Relaxed surfaces of ZnCdBr4 (I41cd)

Miller indices refer to the conventional cell with roughly a = 11.9 Å, c = 22.7 Å. A slab's termination, or an adsorbate's site, needn't be the most stable one. Unless it was free, the lattice is the bulk crystal's, which may come from another functional.

A (100) slab (64 Br, 16 Cd and 16 Zn atoms), relaxed in r2SCAN:
96
Lattice="11.7628 0 0 0 22.982 0 0 0 26.4773" pbc="T T F"
Br 2.691 2.829 7.252
Br 9.072 14.32 7.252
Br 5.858 5.872 7.367
Br 11.695 11.454 7.394
Br 5.905 17.363 7.367
Br 0.067 22.945 7.394
Br 8.438 8.634 7.462
Br 3.325 20.125 7.462
Cd 4.217 4.204 8.647
Cd 7.546 15.695 8.647
Zn 7.159 7.129 8.917
Cd 10.063 9.989 8.943
Zn 4.604 18.62 8.917
Cd 1.7 21.48 8.943
Zn 10.834 1 9.223
Zn 0.929 12.491 9.223
Br 8.901 0.02 10.118
Br 2.862 11.511 10.118
Br 5.819 2.691 10.167
Br 8.722 5.799 10.207
Br 11.715 8.401 10.216
Br 5.944 14.182 10.167
Br 3.04 17.29 10.207
Br 0.048 19.892 10.216
Br 0.013 2.801 10.382
Br 2.896 5.824 10.353
Br 5.853 8.555 10.4
Br 11.749 14.292 10.382
Br 8.867 17.315 10.353
Br 5.91 20.046 10.4
Br 2.967 0.093 10.576
Br 8.796 11.584 10.576
Cd 7.15 4.293 11.69
Zn 4.394 7.1 11.688
Cd 1.441 9.898 11.74
Cd 4.613 15.784 11.69
Zn 7.369 18.591 11.688
Cd 10.322 21.389 11.74
Zn 1.413 1.41 11.87
Zn 10.35 12.901 11.87
Br 5.853 0.046 13.231
Br 11.735 0.046 13.246
Br 2.808 2.839 13.197
Br 11.568 5.792 13.21
Br 3.099 8.543 13.193
Br 0.028 11.537 13.246
Br 5.91 11.537 13.231
Br 8.955 14.33 13.197
Br 0.194 17.283 13.21
Br 8.664 20.034 13.193
Br 8.689 2.839 13.28
Br 5.687 5.792 13.267
Br 8.981 8.543 13.284
Br 3.073 14.33 13.28
Br 6.076 17.283 13.267
Br 2.782 20.034 13.284
Zn 7.294 1.41 14.607
Zn 4.469 12.901 14.607
Cd 7.323 9.898 14.738
Cd 4.44 21.389 14.738
Cd 1.269 4.293 14.787
Zn 10.276 7.1 14.789
Cd 10.494 15.784 14.787
Zn 1.487 18.591 14.789
Br 8.848 0.093 15.902
Br 2.915 11.584 15.902
Br 5.895 2.801 16.095
Br 8.778 5.824 16.124
Br 11.735 8.555 16.077
Br 5.868 14.292 16.095
Br 2.985 17.315 16.124
Br 0.028 20.046 16.077
Br 11.701 2.691 16.31
Br 2.841 5.799 16.271
Br 5.834 8.401 16.261
Br 0.062 14.182 16.31
Br 8.922 17.29 16.271
Br 5.929 19.892 16.261
Br 3.02 0.02 16.36
Br 8.743 11.511 16.36
Zn 4.953 1 17.254
Zn 6.81 12.491 17.254
Cd 4.181 9.989 17.534
Cd 7.582 21.48 17.534
Zn 1.277 7.129 17.56
Zn 10.486 18.62 17.56
Cd 10.098 4.204 17.831
Cd 1.665 15.695 17.831
Br 2.556 8.634 19.015
Br 9.206 20.125 19.015
Br 11.74 5.872 19.11
Br 5.814 11.454 19.084
Br 0.023 17.363 19.11
Br 5.949 22.945 19.084
Br 8.572 2.829 19.225
Br 3.191 14.32 19.225

A (100) slab (64 Br, 16 Cd and 16 Zn atoms), relaxed in r2SCAN:
96
Lattice="11.7628 0 0 0 22.982 0 0 0 26.1275" pbc="T T F"
Br 6.049 5.891 7.113
Br 5.714 17.382 7.113
Br 0.01 0.046 7.203
Br 11.753 11.537 7.203
Br 9.033 2.915 7.316
Br 8.639 8.619 7.305
Br 2.73 14.406 7.316
Br 3.124 20.11 7.305
Zn 10.291 1.46 8.565
Zn 1.472 12.951 8.565
Zn 7.372 7.184 8.745
Zn 4.39 18.675 8.745
Cd 10.346 10.022 8.758
Cd 1.417 21.513 8.758
Cd 4.844 4.613 8.949
Cd 6.919 16.104 8.949
Br 2.945 11.476 9.898
Br 8.818 22.967 9.898
Br 5.83 2.561 10.049
Br 5.933 14.052 10.049
Br 2.9 5.835 10.074
Br 8.762 5.765 10.105
Br 5.856 8.508 10.125
Br 3.001 17.256 10.105
Br 8.863 17.326 10.074
Br 5.907 19.999 10.125
Br 11.728 2.711 10.183
Br 11.761 8.33 10.152
Br 0.035 14.202 10.183
Br 0.002 19.821 10.152
Br 8.844 11.464 10.363
Br 2.919 22.955 10.363
Zn 4.407 7.149 11.514
Cd 1.516 10.016 11.479
Zn 7.355 18.64 11.514
Cd 10.247 21.507 11.479
Zn 1.306 1.311 11.585
Cd 7.327 4.143 11.583
Zn 10.456 12.802 11.585
Cd 4.436 15.634 11.583
Br 2.835 2.694 12.918
Br 8.928 14.185 12.918
Br 5.636 5.646 12.96
Br 3.06 8.482 12.981
Br 5.882 11.44 13.032
Br 6.126 17.137 12.96
Br 8.703 19.973 12.981
Br 5.88 22.931 13.032
Br 8.942 8.482 13.146
Br 0.001 11.44 13.096
Br 2.821 19.973 13.146
Br -0.001 22.931 13.096
Br 8.716 2.694 13.209
Br 11.518 5.646 13.167
Br 3.047 14.185 13.209
Br 0.245 17.137 13.167
Zn 7.188 1.311 14.543
Cd 1.445 4.143 14.544
Zn 4.575 12.802 14.543
Cd 10.318 15.634 14.544
Zn 10.289 7.149 14.613
Cd 7.398 10.016 14.649
Zn 1.474 18.64 14.613
Cd 4.365 21.507 14.649
Br 2.963 11.464 15.764
Br 8.8 22.955 15.764
Br 5.847 2.711 15.945
Br 5.916 14.202 15.945
Br 2.88 5.765 16.023
Br 5.879 8.33 15.975
Br 11.737 8.508 16.002
Br 8.883 17.256 16.023
Br 5.883 19.821 15.975
Br 0.026 19.999 16.002
Br 11.711 2.561 16.078
Br 8.781 5.835 16.053
Br 0.052 14.052 16.078
Br 2.982 17.326 16.053
Br 8.826 11.476 16.23
Br 2.937 22.967 16.23
Cd 10.726 4.613 17.179
Cd 1.037 16.104 17.179
Zn 1.491 7.184 17.383
Cd 4.464 10.022 17.369
Zn 10.272 18.675 17.383
Cd 7.299 21.513 17.369
Zn 4.409 1.46 17.563
Zn 7.353 12.951 17.563
Br 3.151 2.915 18.812
Br 2.757 8.619 18.822
Br 8.611 14.406 18.812
Br 9.005 20.11 18.822
Br 5.891 0.046 18.925
Br 5.872 11.537 18.925
Br 0.167 5.891 19.014
Br 11.596 17.382 19.014

A (112) slab (64 Br, 16 Cd and 16 Zn atoms), relaxed in r2SCAN with the first 48 atoms held:
96
Lattice="14.1854 0 0 0 16.6351 0 0 0 26.044" pbc="T T F"
Cd 14.005 12.562 10.483
Zn 3.371 14.456 10.453
Zn 10.463 14.656 10.453
Cd 6.912 16.549 10.483
Zn 10.377 1.979 10.573
Zn 3.284 10.497 10.573
Br 11.562 0 11.339
Br 11.582 3.955 11.313
Br 4.469 4.159 11.339
Br 11.562 8.318 11.339
Br 4.489 8.521 11.313
Br 4.469 12.476 11.339
Br 8.206 14.418 11.294
Br 1.113 14.693 11.294
Br 1.04 2.075 11.397
Br 8.117 2.057 11.418
Br 1.024 10.419 11.418
Br 8.132 10.401 11.397
Br 11.543 12.68 11.366
Br 4.451 16.431 11.366
Br 0.945 6.09 11.525
Br 8.038 6.386 11.525
Zn 2.167 4.085 12.116
Zn 9.259 8.392 12.116
Cd 11.512 4.073 13.928
Cd 4.419 8.404 13.928
Br 2.151 4.192 14.544
Br 9.243 8.285 14.544
Br 1.904 0 14.616
Br 8.996 4.159 14.616
Br 1.904 8.318 14.616
Br 8.996 12.476 14.616
Br 5.761 1.931 14.672
Br 12.853 10.545 14.672
Br 12.776 6.216 14.78
Br 5.683 6.26 14.78
Br 5.668 14.552 14.801
Br 12.761 14.56 14.801
Br 9.004 0.033 14.874
Br 12.686 1.942 14.903
Br 5.593 10.534 14.903
Br 1.912 12.444 14.874
Cd 3.278 2.033 15.505
Cd 10.37 10.444 15.505
Zn 13.796 12.55 15.647
Cd 10.269 14.509 15.644
Cd 3.177 14.602 15.644
Zn 6.704 16.561 15.647
Cd 2.254 12.509 7.734
Cd 9.346 16.603 7.734
Br 6.808 0.081 7.826
Br 13.868 4.045 7.816
Br 6.775 8.431 7.816
Br 13.901 12.395 7.826
Br 6.916 12.659 7.852
Br 14.009 16.453 7.852
Br 3.487 2.202 7.974
Br 10.579 10.274 7.974
Br 10.606 14.427 8.03
Br 3.513 14.684 8.03
Br 10.478 2.212 8.135
Br 6.729 4.202 8.133
Br 3.357 6.22 8.064
Br 10.449 6.256 8.064
Br 13.821 8.275 8.133
Br 3.385 10.264 8.135
Cd 0.939 1.881 8.732
Cd 8.032 10.595 8.732
Zn 4.413 4.218 8.903
Cd 0.856 6.073 8.906
Cd 7.949 6.404 8.906
Zn 11.506 8.259 8.903
Cd 9.205 4.254 17.225
Zn 12.748 6.087 17.2
Zn 5.655 6.389 17.2
Cd 2.112 8.223 17.225
Zn 12.696 2.018 17.367
Zn 5.604 10.459 17.367
Br 13.831 4.116 18.032
Br 3.394 6.08 18.03
Br 10.486 6.396 18.03
Br 6.738 8.36 18.032
Br 6.713 0.016 18.098
Br 6.743 4.409 18.127
Br 13.835 8.067 18.127
Br 13.806 12.46 18.098
Br 13.791 0.166 18.204
Br 3.286 2.095 18.169
Br 10.367 2.125 18.177
Br 3.274 10.351 18.177
Br 10.379 10.381 18.169
Br 6.699 12.311 18.204
Zn 4.372 0.04 18.308
Zn 11.464 12.436 18.308
Br 10.284 14.44 18.312
Br 3.191 14.672 18.312

A (001) slab (64 Br, 16 Cd and 16 Zn atoms), relaxed in r2SCAN with the first 52 atoms held:
96
Lattice="11.7628 0 0 0 11.7628 0 0 0 37.362" pbc="T T F"
Cd 10.386 1.498 12.935
Cd 4.505 4.383 12.935
Cd 7.258 7.38 12.935
Cd 1.376 10.265 12.935
Br 8.835 0.019 14.459
Br 0.202 2.933 14.459
Br 6.083 2.948 14.459
Br 2.954 5.863 14.459
Br 8.809 5.9 14.459
Br 5.679 8.814 14.459
Br 11.561 8.83 14.459
Br 2.928 11.744 14.459
Zn 1.452 1.347 15.794
Zn 7.333 4.534 15.794
Zn 4.429 7.229 15.794
Zn 10.311 10.416 15.794
Br 5.881 0 17.047
Br 0 5.881 17.047
Br 0 0 17.204
Br 2.773 2.82 17.205
Br 8.655 3.062 17.205
Br 5.881 5.881 17.204
Br 3.108 8.701 17.205
Br 8.989 8.943 17.205
Cd 4.383 1.376 18.681
Cd 10.265 4.505 18.681
Cd 1.498 7.258 18.681
Cd 7.38 10.386 18.681
Br 8.814 0.202 20.204
Br 5.863 2.928 20.205
Br 11.744 2.954 20.205
Br 2.933 5.679 20.204
Br 8.83 6.083 20.204
Br 0.019 8.809 20.205
Br 5.9 8.835 20.205
Br 2.948 11.561 20.204
Zn 7.229 1.452 21.54
Zn 1.347 4.429 21.54
Zn 10.416 7.333 21.54
Zn 4.534 10.311 21.54
Br 0 0 22.793
Br 5.881 5.881 22.793
Br 5.881 0 22.949
Br 0 5.881 22.949
Br 8.701 2.773 22.95
Br 2.82 3.108 22.95
Br 8.943 8.655 22.95
Br 3.062 8.989 22.95
Cd 1.376 1.498 24.426
Cd 7.258 4.383 24.426
Cd 4.505 7.38 24.426
Cd 10.386 10.265 24.426
Br 11.761 7.587 8.217
Br 5.88 10.057 8.217
Br 5.771 2.53 8.253
Br 11.652 3.352 8.253
Br 2.637 0.627 8.493
Br 8.519 5.254 8.493
Br 9.08 0.272 8.864
Br 3.198 5.609 8.864
Zn 4.941 0.377 9.064
Zn 10.823 5.504 9.064
Cd 8.198 2.716 9.297
Cd 2.317 3.166 9.297
Zn 1.575 7.042 10.01
Zn 7.457 10.602 10.01
Br 2.761 8.745 11.227
Br 8.643 8.899 11.227
Br 0.021 0.026 11.307
Br 5.892 0.175 11.331
Br 0.011 5.707 11.331
Br 5.902 5.856 11.307
Br 2.933 2.654 11.788
Br 8.814 3.228 11.788
Br 8.794 0.073 25.812
Br 5.656 2.837 25.8
Br 11.537 3.044 25.8
Br 2.912 5.808 25.812
Br 8.725 6.023 25.861
Br 2.844 11.621 25.861
Br 5.983 8.779 26.115
Br 0.102 8.865 26.115
Zn 10.128 1.584 27.153
Zn 4.246 4.297 27.153
Zn 7.084 7.138 27.472
Zn 1.202 10.507 27.472
Cd 4.196 0.457 28.431
Cd 10.078 5.425 28.431
Br 2.946 2.766 28.51
Br 8.827 3.115 28.51
Br 11.498 0.261 28.638
Br 5.616 5.621 28.638
Br 6.582 0.01 28.877
Br 0.701 5.871 28.877
Br 8.713 7.652 29.125
Br 2.832 9.992 29.125

A (110) slab (64 Br, 16 Cd and 16 Zn atoms), relaxed in r2SCAN with the first 60 atoms held:
96
Lattice="14.1854 0 0 -4.4314 13.4754 0 0 0 34.7664" pbc="T T F"
Br 3.607 4.921 13.076
Br 1.559 11.89 13.087
Zn -3.276 12.731 13.124
Br 1.252 1.666 13.202
Br 8.345 1.666 13.247
Cd 3.622 7.54 13.178
Br -0.979 8.382 13.22
Br 6.113 8.382 13.228
Cd 10.715 7.54 13.271
Zn 3.816 12.731 13.324
Br 10.699 4.921 13.373
Br 8.651 11.89 13.362
Br -2.197 11.817 15.1
Zn 0.057 7.536 15.23
Cd 0.265 12.701 15.218
Br 4.565 1.83 15.304
Br 11.905 1.902 15.271
Br 0.038 5.107 15.304
Br 2.357 8.31 15.337
Br 9.442 8.567 15.304
Br 4.915 11.844 15.304
Cd 7.08 2.518 15.39
Zn 11.921 4.33 15.378
Br 7.15 5.133 15.508
Br 6.039 8.281 17.246
Br -0.886 8.512 17.235
Cd 10.816 7.679 17.336
Zn 3.73 12.611 17.283
Cd 13.032 0.941 17.43
Br 3.686 5.028 17.405
Br 10.794 5.049 17.387
Br 1.47 11.766 17.361
Br 8.578 11.787 17.379
Br 8.255 1.543 17.521
Br 1.329 1.774 17.531
Zn 5.945 5.873 17.483
Br 4.935 11.87 19.259
Br 4.573 1.572 19.43
Cd 4.865 9.256 19.377
Zn 9.705 11.067 19.389
Zn 2.272 0.799 19.537
Br 11.658 1.83 19.463
Br 7.13 5.107 19.463
Cd 2.481 5.963 19.549
Br 2.349 8.567 19.463
Br 9.689 8.64 19.495
Br -2.178 11.844 19.463
Br 0.019 5.08 19.666
Br 10.867 5.152 21.405
Zn 6.032 5.993 21.442
Br 8.484 11.658 21.394
Cd 12.931 0.802 21.495
Br 1.237 1.644 21.546
Br 8.329 1.644 21.538
Br 6.129 8.403 21.52
Cd 5.838 0.802 21.589
Zn -1.061 5.993 21.642
Br -0.964 8.403 21.564
Br 3.774 5.152 21.679
Br 1.391 11.658 21.69
Br -2.246 10.113 7.634
Br 1.473 0.67 7.982
Zn -3.398 11.831 8.57
Br 3.311 5.134 8.962
Br 8.433 11.454 9.018
Br 6.21 8.534 9.182
Cd 3.919 7.53 9.52
Cd 1.476 1.315 10.543
Br 12.908 1.747 10.521
Br 4.207 1.909 10.63
Zn 4.52 4.222 10.945
Br 6.82 5.07 10.92
Br 9.449 8.089 11.036
Br -2.273 12.028 11.048
Cd 7.63 12.845 11.117
Zn 7.138 7.473 11.233
Br 2.327 8.667 11.151
Br 5.081 12.068 11.345
Br 7.297 5.33 23.422
Zn 9.354 0.735 23.533
Br 4.542 1.929 23.616
Cd 9.846 6.107 23.649
Br 11.665 1.351 23.73
Br -0.058 5.29 23.718
Zn 2.305 10.96 23.821
Br 4.605 11.808 23.846
Br 1.992 8.647 24.136
Cd -0.74 8.052 24.223
Br 10.692 8.485 24.246
Cd 6.134 0.793 25.246
Br 8.426 1.796 25.584
Br 10.649 4.716 25.749
Br 1.095 11.872 25.804
Zn -1.182 5.094 26.196
Br -0.742 7.408 26.784
Br -0.03 3.375 27.133
